Relaxed structures from a DFT study of Mn on Rh's site at the top of the slip by 1/6[11-2] on (111) in Rh (Fm-3m)

They can include metastable forms and reference structures, such as a clean host or a free molecule. Learned potentials proposed many of the starting structures, and made any amorphous part.

A guest at one site (MnRh119, net moment 2.1 μB), relaxed in r2SCAN with the slip held:
120
Lattice="8.0634 -4.6554 0 0 9.3109 0 -0.5913 1.2104 22.0072" pbc="T T T"
Rh 5.378 -1.55 1.068
Rh 1.346 0.776 1.068
Rh 4.029 0.777 1.067
Rh 6.719 0.773 1.068
Rh 0.005 3.101 1.071
Rh 2.688 3.102 1.067
Rh 5.371 3.101 1.072
Rh 1.346 5.433 1.068
Rh 4.029 5.432 1.068
Rh 6.719 5.429 1.068
Rh -0.002 7.761 1.067
Rh 2.688 7.764 1.071
Rh 4.028 -0.769 3.262
Rh 6.719 -0.776 3.262
Rh 0.006 1.552 3.261
Mn 2.688 1.553 3.261
Rh 5.369 1.552 3.262
Rh 1.347 3.872 3.261
Rh 4.028 3.873 3.262
Rh 6.72 3.879 3.262
Rh 0 6.207 3.262
Rh 2.688 6.207 3.262
Rh 5.375 6.207 3.262
Rh 1.347 8.542 3.261
Rh 6.72 -2.325 5.456
Rh 2.688 0.001 5.458
Rh 5.371 0.003 5.453
Rh 1.346 2.327 5.457
Rh 4.029 2.326 5.458
Rh 6.719 2.331 5.457
Rh -0.002 4.654 5.456
Rh 2.688 4.65 5.452
Rh 5.378 4.654 5.457
Rh 1.346 6.983 5.456
Rh 4.03 6.982 5.456
Rh 0.005 9.314 5.453
Rh 5.371 -1.551 7.647
Rh 1.346 0.777 7.649
Rh 4.03 0.776 7.649
Rh 6.716 0.779 7.648
Rh 2.687 3.102 7.648
Rh 1.342 5.428 7.647
Rh 4.033 5.427 7.648
Rh 6.723 5.435 7.648
Rh 0.004 7.76 7.648
Rh -0.005 3.106 7.657
Rh 5.382 3.107 7.658
Rh 2.687 7.753 7.658
Rh 4.033 -0.776 9.835
Rh 6.721 -0.777 9.829
Rh 0 1.551 9.836
Rh 2.688 1.552 9.831
Rh 5.375 1.551 9.835
Rh 1.345 3.881 9.835
Rh 4.031 3.879 9.835
Rh 6.718 3.879 9.829
Rh 0 6.207 9.834
Rh 2.688 6.209 9.829
Rh 5.376 6.207 9.834
Rh 1.343 8.535 9.836
Rh 4.784 -1.894 12.113
Rh 7.472 -1.893 12.113
Rh 0.752 0.435 12.114
Rh 3.44 0.435 12.113
Rh 6.129 0.434 12.113
Rh 2.097 2.761 12.112
Rh 4.785 2.763 12.113
Rh 7.472 2.762 12.112
Rh 0.752 5.09 12.113
Rh 3.441 5.091 12.112
Rh 6.128 5.09 12.113
Rh 2.096 7.418 12.114
Rh 7.472 -3.445 14.297
Rh 3.44 -1.117 14.297
Rh 6.129 -1.117 14.297
Rh 2.096 1.211 14.296
Rh 4.784 1.211 14.297
Rh 7.472 1.21 14.298
Rh 0.753 3.538 14.295
Rh 3.44 3.538 14.295
Rh 6.128 3.538 14.297
Rh 2.097 5.865 14.296
Rh 4.785 5.866 14.298
Rh 0.753 8.193 14.297
Rh 6.128 -2.669 16.488
Rh 2.096 -0.342 16.489
Rh 4.785 -0.341 16.489
Rh 7.471 -0.341 16.489
Rh 0.753 1.986 16.488
Rh 3.44 1.987 16.488
Rh 6.128 1.986 16.489
Rh 2.097 4.314 16.488
Rh 4.785 4.314 16.489
Rh 7.472 4.314 16.488
Rh 0.753 6.642 16.488
Rh 3.44 6.642 16.488
Rh 4.784 -1.893 18.684
Rh 7.472 -1.893 18.681
Rh 0.753 0.434 18.682
Rh 3.44 0.434 18.681
Rh 6.127 0.435 18.688
Rh 2.097 2.762 18.686
Rh 4.785 2.763 18.682
Rh 7.472 2.762 18.684
Rh 0.752 5.089 18.681
Rh 3.441 5.09 18.682
Rh 6.13 5.091 18.687
Rh 2.097 7.417 18.688
Rh 7.467 -3.448 20.871
Rh 3.442 -1.113 20.881
Rh 6.131 -1.121 20.88
Rh 2.097 1.212 20.879
Rh 4.789 1.208 20.871
Rh 7.476 1.209 20.881
Rh 0.754 3.538 20.88
Rh 3.439 3.537 20.879
Rh 6.126 3.535 20.88
Rh 2.097 5.871 20.871
Rh 4.78 5.865 20.88
Rh 0.751 8.198 20.881

A guest at one site (MnRh119, net moment 2.3 μB), relaxed in r2SCAN with the slip held:
120
Lattice="8.0634 -4.6554 0 0 9.3109 0 -0.5913 1.2104 22.0072" pbc="T T T"
Rh 5.376 -1.552 1.066
Rh 1.345 0.776 1.066
Rh 4.031 0.776 1.067
Rh 6.719 0.776 1.067
Rh -0.001 3.104 1.068
Rh 2.688 3.103 1.067
Rh 5.377 3.104 1.068
Rh 1.344 5.432 1.066
Rh 4.032 5.431 1.066
Rh 6.72 5.431 1.066
Rh 0 7.759 1.066
Rh 2.688 7.758 1.068
Rh 4.031 -0.776 3.26
Rh 6.718 -0.775 3.266
Rh 0 1.553 3.258
Rh 2.688 1.552 3.266
Rh 5.375 1.553 3.26
Rh 1.344 3.879 3.26
Rh 4.032 3.879 3.26
Rh 6.721 3.88 3.266
Rh 0 6.207 3.261
Rh 2.688 6.206 3.266
Rh 5.376 6.207 3.26
Rh 1.345 8.534 3.259
Rh 5.381 -0.002 5.449
Rh 2.689 4.661 5.449
Rh -0.008 9.306 5.443
Rh 6.722 -2.331 5.459
Rh 2.689 0.001 5.459
Rh 1.345 2.328 5.459
Rh 4.032 2.327 5.461
Rh 6.717 2.325 5.46
Rh 0.003 4.655 5.458
Rh 5.372 4.655 5.46
Rh 1.343 6.987 5.459
Rh 4.033 6.986 5.458
Rh 1.344 0.776 7.636
Rh 1.347 5.433 7.65
Rh 5.378 -1.55 7.651
Rh 4.026 0.777 7.658
Rh 6.719 0.775 7.652
Rh 0.005 3.103 7.653
Rh 2.685 3.098 7.658
Rh 5.37 3.101 7.656
Rh 4.031 5.431 7.651
Rh 6.723 5.429 7.651
Rh 0 7.763 7.651
Rh 2.69 7.764 7.653
Rh 4.026 -0.784 9.831
Rh 6.716 -0.776 9.833
Rh 0.012 1.557 9.825
Rh 5.367 1.551 9.835
Rh 1.334 3.878 9.829
Rh 4.027 3.873 9.834
Rh 6.722 3.88 9.838
Rh -0.001 6.21 9.835
Rh 2.686 6.205 9.832
Rh 5.378 6.205 9.835
Rh 1.354 8.542 9.826
Mn 2.698 1.557 9.863
Rh 4.782 -1.893 12.113
Rh 7.471 -1.892 12.11
Rh 0.759 0.438 12.098
Rh 3.449 0.428 12.116
Rh 6.126 0.436 12.111
Rh 2.096 2.773 12.116
Rh 4.777 2.758 12.111
Rh 7.47 2.763 12.114
Rh 0.752 5.087 12.113
Rh 3.441 5.088 12.111
Rh 6.128 5.088 12.114
Rh 2.097 7.417 12.11
Rh 7.474 -3.445 14.293
Rh 3.439 -1.121 14.304
Rh 6.127 -1.118 14.295
Rh 2.097 1.211 14.286
Rh 4.785 1.212 14.3
Rh 7.471 1.211 14.296
Rh 0.749 3.539 14.305
Rh 3.441 3.538 14.3
Rh 6.13 3.539 14.297
Rh 2.096 5.865 14.295
Rh 4.785 5.865 14.296
Rh 0.754 8.196 14.293
Rh 6.128 -2.67 16.488
Rh 2.095 -0.34 16.488
Rh 4.785 -0.341 16.489
Rh 7.473 -0.342 16.485
Rh 0.753 1.985 16.488
Rh 3.44 1.986 16.487
Rh 6.128 1.987 16.49
Rh 2.097 4.314 16.49
Rh 4.785 4.314 16.489
Rh 7.472 4.314 16.488
Rh 0.752 6.642 16.488
Rh 3.44 6.643 16.485
Rh 4.784 -1.894 18.683
Rh 7.472 -1.893 18.683
Rh 0.752 0.434 18.683
Rh 3.441 0.434 18.684
Rh 6.129 0.434 18.684
Rh 2.097 2.762 18.684
Rh 4.784 2.762 18.683
Rh 7.472 2.762 18.683
Rh 0.752 5.09 18.683
Rh 3.44 5.091 18.683
Rh 6.128 5.09 18.685
Rh 2.097 7.418 18.685
Rh 7.472 -3.445 20.879
Rh 3.441 -1.117 20.879
Rh 6.129 -1.117 20.878
Rh 2.097 1.211 20.878
Rh 4.784 1.211 20.881
Rh 7.472 1.211 20.879
Rh 0.753 3.538 20.878
Rh 3.439 3.537 20.879
Rh 6.128 3.538 20.879
Rh 2.096 5.866 20.878
Rh 4.784 5.866 20.879
Rh 0.753 8.193 20.88

A guest at one site (MnRh119, net moment 2.3 μB), relaxed in r2SCAN with the slip held:
120
Lattice="8.0634 -4.6554 0 0 9.3109 0 -0.5913 1.2104 22.0072" pbc="T T T"
Rh 5.373 -1.551 1.07
Rh 1.344 0.776 1.069
Rh 4.032 0.777 1.065
Rh 6.72 0.776 1.067
Rh 0 3.103 1.064
Rh 2.688 3.103 1.065
Rh 5.378 3.105 1.071
Rh 1.344 5.43 1.07
Rh 4.032 5.431 1.066
Rh 6.719 5.432 1.064
Rh 0 7.758 1.064
Rh 2.687 7.758 1.065
Rh 4.036 -0.778 3.254
Rh 6.724 -0.777 3.264
Rh 5.373 1.549 3.264
Rh 0.001 1.551 3.262
Rh 2.686 1.551 3.263
Rh 1.344 3.885 3.254
Rh 4.028 3.878 3.264
Rh 6.715 3.877 3.254
Rh -0.001 6.211 3.263
Rh 2.689 6.211 3.263
Rh 5.378 6.205 3.263
Rh 1.344 8.536 3.262
Rh 6.724 -2.33 5.463
Rh 2.685 0.002 5.46
Rh 5.376 -0.003 5.459
Rh 1.344 2.325 5.46
Rh 4.027 2.325 5.464
Rh 6.718 2.329 5.459
Rh 0.002 4.657 5.459
Rh 2.685 4.657 5.459
Rh 5.375 4.653 5.459
Rh 1.345 6.988 5.463
Rh 4.034 6.985 5.459
Rh 0.001 9.31 5.456
Rh 6.719 0.776 7.649
Rh 0.006 3.098 7.65
Rh 5.376 3.104 7.649
Rh 4.031 5.431 7.649
Rh 6.728 5.431 7.649
Rh 5.375 -1.552 7.651
Mn 1.342 0.775 7.658
Rh 4.023 0.776 7.652
Rh 2.683 3.095 7.651
Rh 1.344 5.431 7.65
Rh 0.005 7.767 7.65
Rh 2.685 7.767 7.651
Rh 4.026 -0.773 9.831
Rh 6.716 -0.779 9.831
Rh 0.002 1.547 9.831
Rh 2.69 1.553 9.834
Rh 5.378 1.555 9.832
Rh 1.343 3.874 9.83
Rh 4.036 3.88 9.832
Rh 6.724 3.883 9.826
Rh 0.001 6.204 9.832
Rh 2.684 6.205 9.831
Rh 5.374 6.21 9.831
Rh 1.341 8.54 9.831
Rh 4.784 -1.892 12.112
Rh 7.471 -1.89 12.118
Rh 0.756 0.438 12.108
Rh 3.44 0.432 12.116
Rh 6.126 0.437 12.112
Rh 2.094 2.763 12.116
Rh 4.781 2.761 12.114
Rh 7.473 2.762 12.109
Rh 0.753 5.09 12.112
Rh 3.441 5.087 12.113
Rh 6.129 5.091 12.109
Rh 2.099 7.414 12.117
Rh 7.472 -3.446 14.296
Rh 3.441 -1.118 14.299
Rh 6.129 -1.117 14.294
Rh 2.096 1.21 14.297
Rh 4.784 1.211 14.298
Rh 7.472 1.211 14.295
Rh 0.752 3.539 14.298
Rh 3.441 3.538 14.297
Rh 6.129 3.539 14.296
Rh 2.097 5.867 14.295
Rh 4.785 5.865 14.295
Rh 0.751 8.193 14.295
Rh 6.128 -2.669 16.487
Rh 2.097 -0.342 16.488
Rh 4.784 -0.341 16.489
Rh 7.473 -0.341 16.487
Rh 0.753 1.986 16.488
Rh 3.441 1.987 16.487
Rh 6.128 1.986 16.488
Rh 2.096 4.314 16.488
Rh 4.784 4.314 16.489
Rh 7.472 4.314 16.487
Rh 0.752 6.642 16.488
Rh 3.44 6.642 16.487
Rh 4.785 -1.893 18.684
Rh 7.473 -1.893 18.682
Rh 0.752 0.435 18.683
Rh 3.44 0.435 18.685
Rh 6.128 0.435 18.685
Rh 2.096 2.762 18.683
Rh 4.784 2.762 18.685
Rh 7.472 2.762 18.684
Rh 0.753 5.09 18.684
Rh 3.441 5.09 18.685
Rh 6.128 5.09 18.684
Rh 2.097 7.417 18.685
Rh 7.473 -3.445 20.879
Rh 3.441 -1.117 20.879
Rh 6.127 -1.117 20.88
Rh 2.096 1.211 20.879
Rh 4.784 1.21 20.88
Rh 7.472 1.211 20.879
Rh 0.753 3.538 20.879
Rh 3.441 3.538 20.881
Rh 6.128 3.538 20.879
Rh 2.096 5.866 20.879
Rh 4.784 5.866 20.879
Rh 0.752 8.193 20.88

A guest at one site (MnRh119, net moment 1.7 μB), relaxed in r2SCAN with the slip held:
120
Lattice="8.0634 -4.6554 0 0 9.3109 0 -0.5913 1.2104 22.0072" pbc="T T T"
Rh 5.378 -1.555 1.068
Rh 1.344 0.777 1.066
Rh 4.036 0.773 1.059
Rh 6.724 0.775 1.068
Rh 0.001 3.103 1.067
Rh 2.687 3.103 1.067
Rh 5.373 3.101 1.068
Rh 1.344 5.437 1.059
Rh 4.028 5.43 1.068
Rh 6.715 5.429 1.059
Rh -0.001 7.763 1.068
Rh 2.689 7.763 1.068
Rh 4.034 -0.774 3.263
Rh 6.724 -0.779 3.266
Rh 5.375 1.549 3.264
Rh 0.002 1.553 3.262
Rh 2.686 1.553 3.262
Rh 1.344 3.878 3.261
Rh 4.027 3.876 3.267
Rh 6.717 3.881 3.263
Rh 0.002 6.209 3.263
Rh 2.686 6.208 3.263
Rh 5.376 6.204 3.263
Rh 1.344 8.54 3.267
Rh 6.728 -2.328 5.457
Rh 2.684 0.007 5.457
Rh 5.376 0 5.458
Mn 1.342 2.326 5.456
Rh 4.024 2.328 5.458
Rh 6.72 2.328 5.458
Rh 0.004 4.649 5.457
Rh 2.684 4.649 5.457
Rh 5.375 4.655 5.457
Rh 1.344 6.983 5.458
Rh 4.032 6.983 5.458
Rh 0.004 9.318 5.458
Rh 5.376 -1.549 7.648
Rh 1.343 0.779 7.649
Rh 4.027 0.778 7.644
Rh 6.718 0.774 7.648
Rh 0.003 3.101 7.649
Rh 2.685 3.102 7.646
Rh 5.375 3.106 7.648
Rh 1.344 5.427 7.644
Rh 4.033 5.429 7.648
Rh 6.724 5.434 7.644
Rh 0.003 7.758 7.648
Rh 2.686 7.758 7.648
Rh 4.029 -0.775 9.831
Rh 6.719 -0.772 9.842
Rh -0.003 1.55 9.834
Rh 2.687 1.552 9.833
Rh 5.374 1.555 9.832
Rh 1.343 3.878 9.833
Rh 4.032 3.88 9.841
Rh 6.721 3.88 9.831
Rh -0.001 6.205 9.831
Rh 2.69 6.204 9.832
Rh 5.377 6.208 9.831
Rh 1.348 8.533 9.841
Rh 4.785 -1.894 12.112
Rh 7.473 -1.893 12.116
Rh 0.753 0.435 12.116
Rh 3.441 0.434 12.114
Rh 6.128 0.433 12.11
Rh 2.096 2.762 12.112
Rh 4.785 2.762 12.115
Rh 7.472 2.763 12.112
Rh 0.753 5.09 12.114
Rh 3.44 5.091 12.115
Rh 6.128 5.09 12.112
Rh 2.094 7.418 12.11
Rh 7.471 -3.445 14.297
Rh 3.44 -1.118 14.295
Rh 6.128 -1.117 14.297
Rh 2.097 1.21 14.297
Rh 4.784 1.211 14.298
Rh 7.472 1.21 14.294
Rh 0.753 3.538 14.297
Rh 3.441 3.538 14.297
Rh 6.128 3.538 14.297
Rh 2.097 5.866 14.296
Rh 4.784 5.866 14.297
Rh 0.753 8.194 14.298
Rh 6.128 -2.669 16.489
Rh 2.097 -0.341 16.489
Rh 4.785 -0.341 16.489
Rh 7.473 -0.341 16.487
Rh 0.753 1.987 16.488
Rh 3.44 1.987 16.49
Rh 6.128 1.986 16.489
Rh 2.096 4.314 16.488
Rh 4.784 4.314 16.489
Rh 7.472 4.314 16.489
Rh 0.753 6.642 16.488
Rh 3.44 6.642 16.489
Rh 4.784 -1.894 18.684
Rh 7.472 -1.893 18.684
Rh 0.753 0.434 18.685
Rh 3.44 0.435 18.685
Rh 6.127 0.435 18.685
Rh 2.096 2.762 18.684
Rh 4.784 2.762 18.684
Rh 7.472 2.762 18.684
Rh 0.753 5.09 18.684
Rh 3.441 5.09 18.685
Rh 6.128 5.09 18.684
Rh 2.096 7.418 18.684
Rh 7.472 -3.446 20.877
Rh 3.44 -1.118 20.879
Rh 6.128 -1.117 20.877
Rh 2.096 1.21 20.877
Rh 4.783 1.211 20.883
Rh 7.472 1.21 20.876
Rh 0.753 3.538 20.881
Rh 3.44 3.539 20.877
Rh 6.128 3.538 20.879
Rh 2.097 5.865 20.877
Rh 4.786 5.867 20.883
Rh 0.753 8.192 20.883

A guest at one site (MnRh119, net moment 2.4 μB), relaxed in r2SCAN with the slip held:
120
Lattice="8.0634 -4.6554 0 0 9.3109 0 -0.5913 1.2104 22.0072" pbc="T T T"
Rh 5.376 -1.551 1.067
Mn 1.344 0.775 1.067
Rh 4.024 0.776 1.067
Rh 6.72 0.776 1.066
Rh 0.003 3.097 1.066
Rh 2.684 3.096 1.067
Rh 5.376 3.104 1.067
Rh 1.344 5.431 1.066
Rh 4.032 5.431 1.067
Rh 6.726 5.431 1.066
Rh 0.004 7.766 1.067
Rh 2.684 7.766 1.068
Rh 4.026 -0.773 3.257
Rh 6.717 -0.778 3.26
Rh 0.002 1.551 3.262
Rh 2.687 1.552 3.262
Rh 5.376 1.554 3.261
Rh 1.343 3.874 3.257
Rh 4.034 3.877 3.261
Rh 6.724 3.882 3.257
Rh 0.003 6.206 3.26
Rh 2.686 6.205 3.261
Rh 5.376 6.21 3.26
Rh 1.344 8.537 3.262
Rh 6.715 -2.326 5.466
Rh 2.687 0 5.457
Rh 5.373 0.003 5.457
Rh 1.344 2.326 5.458
Rh 4.036 2.33 5.466
Rh 6.723 2.329 5.457
Rh -0.001 4.652 5.456
Rh 2.689 4.652 5.456
Rh 5.378 4.659 5.456
Rh 1.344 6.978 5.465
Rh 4.028 6.984 5.456
Rh 0.001 9.312 5.458
Rh 5.377 -1.553 7.646
Rh 1.344 0.776 7.647
Rh 5.374 3.103 7.646
Rh 1.344 5.433 7.646
Rh 4.032 5.431 7.65
Rh 4.032 0.775 7.652
Rh 6.72 0.776 7.65
Rh 0 3.104 7.651
Rh 2.688 3.105 7.652
Rh 6.719 5.43 7.652
Rh -0.001 7.759 7.651
Rh 2.688 7.76 7.652
Rh 4.032 -0.777 9.833
Rh 6.72 -0.776 9.833
Rh 0.001 1.552 9.832
Rh 2.687 1.552 9.832
Rh 5.375 1.552 9.834
Rh 1.343 3.88 9.832
Rh 4.032 3.88 9.834
Rh 6.72 3.88 9.832
Rh 0.001 6.207 9.834
Rh 2.688 6.207 9.833
Rh 5.376 6.208 9.833
Rh 1.344 8.535 9.832
Rh 4.784 -1.893 12.113
Rh 7.472 -1.894 12.112
Rh 0.752 0.435 12.112
Rh 3.44 0.435 12.115
Rh 6.129 0.434 12.113
Rh 2.097 2.762 12.113
Rh 4.784 2.762 12.114
Rh 7.472 2.762 12.113
Rh 0.752 5.09 12.113
Rh 3.44 5.09 12.113
Rh 6.128 5.09 12.113
Rh 2.096 7.418 12.113
Rh 7.472 -3.445 14.296
Rh 3.44 -1.117 14.297
Rh 6.127 -1.117 14.297
Rh 2.096 1.211 14.296
Rh 4.784 1.21 14.297
Rh 7.472 1.21 14.297
Rh 0.753 3.538 14.296
Rh 3.442 3.539 14.298
Rh 6.128 3.538 14.296
Rh 2.096 5.866 14.296
Rh 4.784 5.866 14.297
Rh 0.753 8.192 14.297
Rh 6.129 -2.669 16.485
Rh 2.096 -0.342 16.486
Rh 4.783 -0.34 16.492
Rh 7.472 -0.342 16.485
Rh 0.753 1.986 16.49
Rh 3.44 1.987 16.486
Rh 6.128 1.986 16.488
Rh 2.097 4.314 16.486
Rh 4.786 4.315 16.492
Rh 7.473 4.313 16.486
Rh 0.753 6.641 16.492
Rh 3.44 6.642 16.488
Rh 4.787 -1.896 18.685
Rh 7.473 -1.894 18.684
Rh 0.753 0.436 18.684
Rh 3.445 0.432 18.676
Rh 6.132 0.433 18.686
Rh 2.095 2.761 18.684
Rh 4.782 2.759 18.686
Rh 7.471 2.766 18.685
Rh 0.753 5.095 18.676
Rh 3.437 5.089 18.685
Rh 6.123 5.087 18.676
Rh 2.098 7.422 18.686
Rh 7.474 -3.444 20.879
Rh 3.443 -1.116 20.881
Rh 6.133 -1.12 20.884
Rh 2.094 1.213 20.88
Rh 4.784 1.207 20.881
Rh 7.474 1.212 20.88
Rh 0.753 3.536 20.88
Rh 3.436 3.535 20.884
Rh 6.126 3.54 20.88
Rh 2.094 5.866 20.88
Rh 4.784 5.863 20.88
Rh 0.753 8.199 20.884
